Relaxed surfaces of CdGa10O16 (R3m)

Miller indices refer to the conventional cell with roughly a = 5.9 Å, c = 28.3 Å. A slab's termination, or an adsorbate's site, needn't be the most stable one. Unless it was free, the lattice is the bulk crystal's, which may come from another functional.

A (0001) slab (2 Cd, 20 Ga and 32 O atoms), relaxed in r2SCAN with the first 26 atoms held:
54
Lattice="5.9454 0 0 -2.9727 5.1489 0 0 0 31.7921" pbc="T T F"
Cd 2.973 1.716 11.841
O 0 0 12.474
O -1.261 2.705 12.534
O 1.261 2.705 12.534
O 0 4.888 12.534
Ga 0 1.708 13.693
Ga -1.494 4.295 13.693
Ga 1.494 4.295 13.693
O 1.46 0.843 14.605
O 4.485 0.843 14.605
O 2.973 3.463 14.605
O 0 3.433 14.76
Ga 2.973 1.716 15.185
Ga 0 3.433 16.608
O 2.973 1.716 17.146
O 0 1.713 17.219
O -1.49 4.293 17.219
O 1.49 4.293 17.219
Ga 1.447 0.835 18.119
Ga 4.499 0.835 18.119
Ga 2.973 3.479 18.119
O 0 0 19.13
O 2.973 0.127 19.418
O 1.596 2.511 19.418
O 4.349 2.511 19.418
Ga 0 3.433 20.004
Ga 0 0 7.479
O 1.525 0.881 7.665
O 4.42 0.881 7.665
O 2.973 3.387 7.665
O 0 3.433 7.885
Ga 2.973 0.013 8.668
Ga 1.497 2.568 8.668
Ga 4.448 2.568 8.668
O 2.973 1.716 9.639
O 0 1.801 9.999
O -1.413 4.248 9.999
O 1.413 4.248 9.999
Ga 0 0 10.644
Ga 0 3.433 11.264
Ga 2.973 1.716 20.711
Cd 0 0 21.215
O 1.692 0.977 21.943
O 4.254 0.977 21.943
O 2.973 3.195 21.943
O 0 3.433 21.904
Ga 2.973 0.045 23.172
Ga 1.525 2.552 23.172
Ga 4.42 2.552 23.172
O 2.973 1.716 24.13
O 0 1.778 24.085
O -1.433 4.26 24.085
O 1.433 4.26 24.085
Ga 0 0 24.239

A (11-20) slab (4 Cd, 40 Ga and 64 O atoms), relaxed in r2SCAN:
108
Lattice="10.0237 0 0 -3.5265 9.6751 0 0 0 26.3505" pbc="T T F"
O 4.244 4.072 7.145
O 2.17 1.843 7.156
O -0.596 4.183 7.342
O 7.086 1.937 7.51
Ga 0.882 3.022 7.496
Ga 5.553 2.995 7.586
Cd -3.239 9.526 8.416
O 3.246 6.574 8.509
O -0.803 9.084 8.547
Ga 8.298 3.026 8.61
Ga 3.373 4.814 8.596
Ga 3.03 1.185 8.662
O -0.15 1.971 8.715
O 4.635 9.068 8.714
O 6.622 4.095 8.816
O 1.563 4.248 8.8
Ga -0.143 5.399 8.804
O -1.753 6.536 8.751
Ga 6.796 0.618 8.917
O 4.875 1.739 8.885
Ga 6.714 5.843 9.263
Ga 3.789 7.715 9.764
O -0.836 4.069 9.992
Ga -0.993 7.937 10.02
O 0.503 6.637 10.07
O 2.413 9.069 10.086
O 4.168 4.241 10.188
O 2.229 1.799 10.251
O 7.346 1.9 10.253
Ga 0.806 3.03 10.327
O 5.545 6.713 10.324
Ga 5.473 2.882 10.422
O -2.663 9.016 10.41
Ga 1.364 6.009 11.62
O 3.179 6.663 11.592
O -1.866 6.911 11.571
O -0.23 9.041 11.579
Ga 1.523 9.644 11.612
Ga 1.709 0.638 11.675
O 6.192 4.12 11.719
O 1.376 4.169 11.739
Ga 4.616 5.313 11.723
Ga 6.465 7.916 11.67
Ga 8.249 1.184 11.782
O 4.979 1.789 11.837
O -0.013 1.851 11.767
Cd 8.226 4.811 11.769
O 4.807 8.982 11.806
O -2.527 8.962 12.921
O 5.578 6.683 13.008
O 0.476 6.583 13.138
Ga 3.802 7.842 13.09
Ga -0.917 7.875 13.088
O 2.327 9.058 13.143
O 2.24 1.745 13.212
O 4.09 4.22 13.207
O 7.341 1.846 13.343
Ga 0.847 3.037 13.262
Ga 5.565 3.004 13.261
O -0.764 4.125 13.43
O 6.57 4.145 14.544
O 3.216 6.626 14.514
Ga 6.379 0.475 14.628
Ga 6.485 6.021 14.569
O -1.776 6.688 14.584
O -0.387 9.006 14.612
O 4.429 8.957 14.632
Cd 6.463 9.648 14.581
Ga 3.127 1.172 14.73
Ga 8.229 3.078 14.68
Ga 3.286 4.806 14.738
Ga -0.054 5.476 14.676
O 4.942 1.825 14.758
O -0.103 2.074 14.779
O 1.533 4.203 14.771
O -0.899 4.178 15.941
Ga 3.71 7.72 15.929
O 7.308 1.876 16.026
Ga -0.958 7.868 16.024
O 0.466 6.636 16.1
O 5.582 6.737 16.097
O 2.405 9.079 16.163
O 2.266 1.799 16.281
Ga 0.77 3.099 16.33
O 4.176 4.231 16.265
O -2.6 8.907 16.359
Ga 5.553 2.877 16.586
Ga 8.477 1.006 17.088
Ga 5.033 5.455 17.433
Ga 1.62 0.562 17.546
O 3.112 6.576 17.466
O 4.859 8.933 17.534
O 0.01 1.698 17.6
O 6.398 4.231 17.636
O -1.913 6.809 17.636
O -0.201 9.086 17.551
Ga 1.267 6.023 17.688
Ga 6.535 7.864 17.74
O 5.009 1.736 17.842
O 0.961 4.246 17.803
Ga 1.61 9.651 17.755
Cd -1.476 4.689 17.935
O 5.323 6.774 18.84
Ga 3.79 7.833 18.765
Ga -0.881 7.86 18.854
O -2.36 9.02 19.008
O 0.406 6.68 19.195
O 2.48 8.909 19.205

A (10-11) slab (3 Cd, 30 Ga and 48 O atoms), relaxed in r2SCAN with the first 27 atoms held:
81
Lattice="5.9454 0 0 -2.9727 9.5727 0 0 0 28.3913" pbc="T T F"
O 2.973 0.897 12.264
O -1.49 5.718 12.255
O 1.49 5.718 12.255
O 0 1.003 12.509
Ga 0 8.613 12.602
Ga 1.494 2.249 12.885
Ga 4.452 2.249 12.885
Ga 2.973 6.75 12.895
Ga 0 5.271 13.211
O 2.973 3.296 13.541
O 0 3.454 13.542
O -1.596 8.202 13.614
O 1.596 8.202 13.614
Ga 0 0.015 14.169
O 1.261 1.395 14.657
O 4.685 1.395 14.657
O 2.973 6.108 14.803
O 0 6.181 14.794
Ga 2.973 4.179 15.155
Ga 0 2.713 15.43
Ga -1.447 7.224 15.496
Ga 1.447 7.224 15.496
Cd 2.973 0.89 15.754
O 2.973 8.629 15.959
O 1.46 3.765 16.118
O 4.485 3.765 16.118
O 0 8.368 16.136
O 1.565 4.786 6.966
O 4.381 4.786 6.966
O 0 0.215 7.309
O 2.973 0.256 7.29
Ga 0 4.709 7.697
Ga 1.507 1.307 7.907
Ga 4.439 1.307 7.907
Ga 2.973 4.454 8.014
Ga 2.973 8.095 8.028
O 0 2.598 8.351
O 2.973 2.579 8.427
O -1.431 7.433 8.642
O 1.431 7.433 8.642
Ga 0 8.651 9.013
O 1.704 0.498 9.608
O 4.242 0.498 9.608
O 0 5.119 9.679
O 2.973 5.291 9.66
Ga 0 3.273 10.18
Ga 2.973 1.785 10.404
Ga -1.515 6.31 10.405
Ga 1.515 6.31 10.405
Cd 2.973 9.499 10.763
O 0 7.705 10.879
O 1.523 2.837 11.045
O 4.422 2.837 11.045
O 2.973 7.433 11.073
O 0 1.842 17.282
O -1.498 6.625 17.306
O 1.498 6.625 17.306
Ga 0 0.009 17.619
O 2.973 1.951 17.584
Ga 1.468 3.177 17.993
Ga 4.478 3.177 17.993
Ga 0 7.611 17.971
Ga 2.973 6.227 18.313
O 0 4.219 18.601
O 2.973 4.402 18.608
O -1.39 9.134 18.55
O 1.39 9.134 18.55
Ga 2.973 0.979 19.272
O 1.695 2.286 19.769
O 4.251 2.286 19.769
O 0 6.996 19.855
O 2.973 7.147 19.926
Ga 0 5.091 20.293
Ga -1.569 8.409 20.38
Ga 1.569 8.409 20.38
Ga 2.973 3.806 20.497
O 0 9.371 20.84
Cd 0 2.16 21.078
O 2.973 9.406 21.141
O 1.432 4.471 21.241
O 4.513 4.471 21.241

A (1 0 -1 10) slab (5 Cd, 50 Ga and 80 O atoms), relaxed in r2SCAN with the first 49 atoms held:
135
Lattice="5.9454 0 0 0 19.577 0 0 0 26.7645" pbc="T T F"
Ga 2.973 18.176 11.215
Ga 2.973 10.272 11.35
Ga 1.494 15.198 11.283
Ga 4.452 15.198 11.283
Ga 1.526 5.297 11.544
Ga 4.419 5.297 11.544
Ga 2.973 2.293 11.619
Cd 0 12.054 11.67
O 2.973 4.095 11.911
O 2.973 13.863 11.941
O 0 4.056 11.973
O 0 14.12 12.013
O 1.596 8.967 12.075
O 4.349 8.967 12.075
O 1.46 18.663 12.144
O 4.485 18.663 12.144
Ga 0 17.466 12.527
Ga 2.973 7.494 12.749
O 1.49 6.347 13.147
O 4.456 6.347 13.147
O 1.261 16.035 13.063
O 4.685 16.035 13.063
O 2.973 1.404 13.239
O 2.973 11.057 13.222
O 0 1.303 13.361
O 0 11.03 13.536
Ga 2.973 12.955 13.595
Ga 0 3.113 13.692
Ga 1.479 0.135 13.759
Ga 4.466 0.135 13.759
Ga 0 14.786 13.827
Ga 1.447 9.811 14.021
Ga 4.499 9.811 14.021
Ga 0 6.807 14.096
Cd 2.973 16.568 14.147
O 0 8.609 14.388
O 0 18.377 14.418
O 2.973 8.57 14.45
O 2.973 18.634 14.49
O 1.512 3.6 14.621
O 4.433 3.6 14.621
O 1.376 13.481 14.552
O 4.569 13.481 14.552
Ga 2.973 2.403 15.004
Ga 0 12.008 15.226
O 1.712 0.972 15.54
O 4.233 0.972 15.54
O 1.483 10.861 15.623
O 4.462 10.861 15.623
O 1.167 9.589 7.116
Ga 0.375 8.166 7.79
O 4.937 6.914 7.863
O 4.546 16.739 7.979
O 1.405 16.757 7.972
O 1.475 6.695 8.091
O 2.978 1.839 8.328
O 0.014 11.805 8.336
O 3.106 11.858 8.26
O 0.01 1.972 8.549
Ga 1.646 10.674 8.524
Ga 2.975 16.997 8.637
Ga 0.087 5.757 8.888
Ga 0.001 17.269 8.944
Cd 3.233 7.419 9.02
Ga 4.519 10.685 8.951
Ga 5.927 13.468 9.003
Ga 1.451 0.791 9.079
Ga 4.507 0.8 9.067
Ga 3.008 3.529 9.077
O 5.945 19.117 9.144
O 3.041 9.519 9.432
O 4.594 4.437 9.494
O 5.832 9.236 9.463
O 2.978 19.002 9.457
O 1.381 4.349 9.56
O 1.527 14.157 9.624
O 4.393 14.15 9.644
Ga 2.943 12.866 9.913
Ga 0.024 2.97 10.219
O 1.689 11.466 10.502
O 4.435 1.893 10.625
O 4.235 11.526 10.632
O 2.971 16.391 10.626
O 1.498 1.824 10.669
O 0.003 6.501 10.714
O 0 16.461 10.695
O 2.981 6.5 11
Ga 5.94 8.427 11.164
O 0.001 15.539 15.632
O 0 5.937 15.73
O 2.973 5.822 15.831
O 2.974 15.489 15.951
Ga 0.003 17.41 16.03
Ga 2.972 7.61 16.183
Ga 1.504 4.646 16.283
Ga 4.442 4.645 16.283
Ga 2.974 19.339 16.328
Ga 1.543 14.287 16.467
Ga 4.406 14.289 16.469
Ga 2.973 11.246 16.64
O 2.971 3.339 16.786
Cd 5.944 1.423 16.908
O 0.001 3.555 16.853
O 0.001 13.074 16.892
O 2.975 13.07 16.88
O 1.583 17.901 16.925
O 4.371 17.905 16.926
O 1.476 8.128 17.071
O 4.469 8.126 17.073
Ga 0 6.913 17.623
Ga 2.971 16.437 17.71
O 1.51 15.297 18.046
O 4.442 15.305 18.046
O 1.256 5.472 18.125
O 4.689 5.469 18.129
O 2.952 0.413 18.181
O 2.973 10.406 18.242
Ga 2.967 2.457 18.536
O 5.943 0.15 18.67
Ga 5.942 3.907 18.729
Ga 1.518 9.155 18.709
Ga 4.428 9.155 18.71
O 0.001 10.61 18.75
Ga 0.001 12.384 18.745
Ga 4.546 18.544 18.802
Ga 1.436 18.587 18.791
Cd 2.972 6.259 19.122
Ga 0.004 15.462 19.109
O 0 8.106 19.196
O 1.415 2.887 19.302
O 4.531 2.868 19.287
O 2.98 17.6 19.255
O 0.015 17.297 19.43
O 2.972 8.335 19.643
O 0 13.749 19.832
